Relaxed structures: P212121 Ag2SiO3(001) on Pnnm FeSe2(010)

1 cell of Ag2SiO3(001) on 2 of FeSe2(010), with [100] along [100]; the film is strained by +4.8% and +2.1% in the plane and −5.7% along its normal. The learned potential PET-MAD placed the film on the substrate, for up to three pairs of terminations. DFT then relaxed up to 6 Å on each side of the interface, with the rest of the substrate held and the rest of the film rigid, and the same atoms of each slab alone.

The interface (20 Ag, 16 Fe, 30 O, 32 Se and 10 Si atoms), relaxed in r2SCAN+rVV10:
108
Lattice="0 4.7704 0 -7.1433 0 0 0 0 60.48" pbc="T T F"
Se -3.573 3.744 7.056
Se -0.001 3.744 7.056
Fe -5.359 2.478 7.957
Fe -1.788 2.478 7.957
Se -3.573 1.02 8.533
Se -0.001 1.02 8.533
Se -5.359 3.416 9.965
Se -1.788 3.416 9.965
Fe -3.573 4.764 10.718
Fe -0.001 4.764 10.718
Se -5.359 1.367 11.466
Se -1.788 1.367 11.466
Se -3.572 3.752 12.835
Se 0 3.752 12.835
Fe -5.357 2.385 13.585
Fe -1.786 2.385 13.585
Se -3.572 1.018 14.335
Se 0 1.018 14.335
Se -5.357 3.403 15.707
Se -1.786 3.403 15.707
Fe -3.572 0 16.458
Fe 0 0 16.458
Se -5.357 1.367 17.208
Se -1.786 1.367 17.208
Se -3.572 3.752 18.58
Se 0 3.752 18.58
Fe -5.357 2.385 19.33
Fe -1.786 2.385 19.33
Se -3.572 1.018 20.08
Se 0 1.018 20.08
Se -5.357 3.403 21.452
Se -1.786 3.403 21.452
Fe -3.572 0 22.203
Fe 0 0 22.203
Se -5.357 1.367 22.953
Se -1.786 1.367 22.953
Se -7.134 3.749 24.31
Se -3.568 3.762 24.336
Fe -5.341 2.387 25.073
Fe -1.787 2.389 25.078
Se -7.13 1.032 25.787
Se -3.565 1.022 25.868
Se -5.351 3.412 27.214
Se -1.778 3.443 27.182
Fe -7.121 0.058 27.805
Fe -3.573 4.758 28.012
Se -1.677 1.311 28.73
Se -5.377 1.383 28.685
O -3.607 3.92 29.79
Ag -1.002 3.645 30.125
Ag -6.874 1.193 30.783
Si -3.782 4.369 31.332
O -2.582 0.7 31.628
O -5.21 0.137 31.849
O -0.843 2.672 32.219
O -3.454 3.086 32.338
Si -2.26 1.986 32.592
Ag -5.559 1.845 33.16
Ag -0.507 4.597 33.943
O -2.268 1.397 34.111
Ag -4.002 0.048 34.681
O -5.806 3.402 34.658
Ag -2.088 2.896 35.687
Si -5.724 2.691 36.121
O -6.861 1.493 36.223
O -4.275 2.053 36.392
O -1.544 4.481 37.004
O -6.086 3.878 37.223
Si -0.091 0.302 37.315
Ag -3.732 0.497 37.751
O -0.028 1.006 38.783
Ag -1.783 2.491 38.779
Ag -5.34 2.276 39.357
O -3.576 3.776 39.351
Ag -0.174 4.276 40.38
Si -3.68 4.481 40.816
O -2.542 0.908 40.919
O -5.129 0.35 41.086
O -0.718 2.691 41.7
O -3.316 3.296 41.919
Si -2.171 2.099 42.011
Ag -5.672 1.903 42.442
O -2.235 1.395 43.478
Ag -0.48 4.68 43.462
O -5.829 3.394 44.042
Ag -4.067 0.125 44.057
Ag -2.088 2.896 45.074
Si -5.724 2.691 45.508
O -6.861 1.493 45.61
O -4.275 2.053 45.779
O -1.544 4.481 46.391
O -6.086 3.878 46.61
Si -0.091 0.302 46.702
Ag -3.732 0.497 47.138
O -0.025 1.014 48.161
Ag -1.788 2.422 48.26
Ag -5.259 2.329 48.669
O -3.442 3.826 48.791
Ag -0.278 4.267 49.781
Si -3.691 4.459 50.284
O -5.14 0.34 50.369
O -2.54 0.833 50.623
Ag -6.387 1.77 51.196
O -3.565 3.21 51.349
O -0.974 2.912 51.362
Si -2.364 2.111 51.673
O -2.436 1.684 53.211
Ag -2.248 4.284 53.423

The slab of Pnnm FeSe2(010) alone (16 Fe and 32 Se atoms), relaxed in r2SCAN+rVV10:
48
Lattice="0 4.7704 0 -7.1433 0 0 0 0 35.84" pbc="T T F"
Se -3.573 3.744 7.083
Se -0.001 3.744 7.083
Fe -5.359 2.478 7.983
Fe -1.788 2.478 7.983
Se -3.573 1.02 8.559
Se -0.001 1.02 8.559
Se -5.359 3.416 9.992
Se -1.788 3.416 9.992
Fe -3.573 4.764 10.745
Fe -0.001 4.764 10.745
Se -5.359 1.367 11.493
Se -1.788 1.367 11.493
Se -3.572 3.752 12.861
Se 0 3.752 12.861
Fe -5.357 2.385 13.612
Fe -1.786 2.385 13.612
Se -3.572 1.018 14.362
Se 0 1.018 14.362
Se -5.357 3.403 15.734
Se -1.786 3.403 15.734
Fe -3.572 0 16.484
Fe 0 0 16.484
Se -5.357 1.367 17.234
Se -1.786 1.367 17.234
Se -3.572 3.752 18.606
Se 0 3.752 18.606
Fe -5.357 2.385 19.357
Fe -1.786 2.385 19.357
Se -3.572 1.018 20.107
Se 0 1.018 20.107
Se -5.357 3.403 21.479
Se -1.786 3.403 21.479
Fe -3.572 0 22.229
Fe 0 0 22.229
Se -5.357 1.367 22.979
Se -1.786 1.367 22.979
Se -3.571 3.749 24.348
Se 0.001 3.749 24.348
Fe -5.357 2.38 25.105
Fe -1.785 2.38 25.105
Se -3.571 1.031 25.843
Se 0.001 1.031 25.843
Se -5.356 3.414 27.26
Se -1.784 3.414 27.26
Fe -7.142 0.074 27.87
Fe -3.57 0.074 27.87
Se -5.356 1.334 28.753
Se -1.784 1.334 28.753

The strained slab of P212121 Ag2SiO3(001) alone (20 Ag, 30 O and 10 Si atoms), relaxed in r2SCAN+rVV10:
60
Lattice="0 4.7704 0 -7.1433 0 0 0 0 38.4" pbc="T T F"
Ag -3.512 1.923 7.167
O -3.342 4.107 7.422
Si -3.435 4.542 8.955
O -4.826 0.573 9.255
O -2.244 0.881 9.28
Ag -6.552 4.208 9.427
O -3.257 3.275 10.016
O -0.652 2.771 10.228
Si -2.105 2.129 10.34
Ag -5.543 1.909 10.834
O -2.338 1.494 11.833
Ag -0.523 0 11.952
Ag -4.008 0.095 12.373
O -5.771 3.443 12.45
Ag -2.068 2.932 13.476
Si -5.705 2.727 13.91
O -6.842 1.529 14.013
O -4.255 2.089 14.181
O -1.524 4.518 14.793
O -6.067 3.914 15.012
Si -0.072 0.338 15.104
Ag -3.712 0.534 15.54
O -0.008 1.042 16.573
Ag -1.763 2.527 16.568
Ag -5.32 2.312 17.146
O -3.556 3.812 17.14
Ag -0.154 4.312 18.169
Si -3.66 4.517 18.605
O -2.523 0.944 18.708
O -5.109 0.386 18.875
O -0.698 2.727 19.489
O -3.296 3.332 19.708
Si -2.151 2.135 19.8
Ag -5.653 1.939 20.231
O -2.216 1.431 21.267
Ag -0.461 4.716 21.251
Ag -4.047 0.161 21.846
O -5.809 3.43 21.832
Ag -2.068 2.932 22.863
Si -5.705 2.727 23.297
O -6.842 1.529 23.399
O -4.255 2.089 23.568
O -1.524 4.518 24.18
O -6.067 3.914 24.399
Si -0.072 0.338 24.491
Ag -3.712 0.534 24.927
O -0.006 1.05 25.95
Ag -1.769 2.458 26.049
Ag -5.239 2.365 26.458
O -3.422 3.862 26.58
Ag -0.258 4.303 27.57
Si -3.672 4.495 28.073
O -5.12 0.376 28.158
O -2.521 0.869 28.412
Ag -6.367 1.806 28.985
O -3.545 3.246 29.138
O -0.955 2.948 29.152
Si -2.344 2.147 29.462
O -2.416 1.72 31
Ag -2.228 4.321 31.212
